Relaxed structures: ErAs on InP(110)

The contact is strained to fit the semiconductor's face, in one or more orientations, and the learned potential PET-MAD chose the terminations. DFT then relaxed each cell, with the semiconductor's middle held.

A periodic cell with two interfaces (As10Er14In20P24), relaxed in r2SCAN:
68
Lattice="4.1745 5.9036 0 -4.1745 5.9036 0 -2.1043 2.9566 35.17" pbc="T T T"
In -4.174 5.904 1.044
In 0 5.904 1.044
P -2.087 7.38 1.044
P 2.087 7.379 1.044
In -2.087 2.952 3.131
P 0 4.428 3.131
In -2.087 8.855 3.131
P 0 10.331 3.131
In -4.174 5.904 5.218
In 0 5.904 5.218
P -2.087 7.379 5.218
P 2.087 7.379 5.218
P -0.003 4.381 7.265
P -0.003 10.285 7.265
In -2.09 8.79 7.378
In 2.084 8.79 7.378
In -0.005 5.794 9.342
In -0.005 11.697 9.342
P -2.092 7.467 9.553
P 2.083 7.468 9.553
Er -0.005 2.152 11.632
Er -0.005 8.055 11.632
P -0.005 4.945 11.72
P -0.005 10.848 11.721
Er -2.092 5.045 13.546
Er -2.092 10.948 13.547
As -2.092 7.979 13.583
As 2.082 7.979 13.583
As -0.005 5.027 15.597
Er -4.179 7.984 15.611
Er -0.005 7.984 15.611
As -0.005 10.93 15.597
Er -2.092 5.033 17.608
As -2.093 7.982 17.608
As 2.082 7.982 17.608
Er -2.092 10.936 17.608
As -0.005 5.03 19.616
Er -4.179 7.987 19.602
Er -0.005 7.987 19.602
As -0.006 10.934 19.616
As -2.093 7.986 21.618
As 2.081 7.986 21.618
Er -2.093 5.052 21.655
Er -2.093 10.956 21.655
P -0.006 4.952 23.474
P -0.006 10.855 23.474
Er -4.181 8.066 23.564
Er -0.006 8.066 23.564
P -2.097 7.476 25.632
P 2.078 7.477 25.632
In -0.01 5.805 25.845
In -0.01 11.709 25.845
In -2.1 8.799 27.801
In 2.074 8.799 27.801
P -4.187 10.29 27.912
P -0.013 10.29 27.912
In -0.017 5.908 29.952
P -2.104 7.384 29.952
In -0.017 11.812 29.952
P -2.104 13.288 29.952
In -2.104 8.86 32.039
In 2.07 8.86 32.039
P -4.192 10.336 32.039
P -0.017 10.336 32.039
In -4.192 5.908 34.126
In -0.017 5.908 34.126
P -2.104 7.384 34.126
P -2.104 13.288 34.126
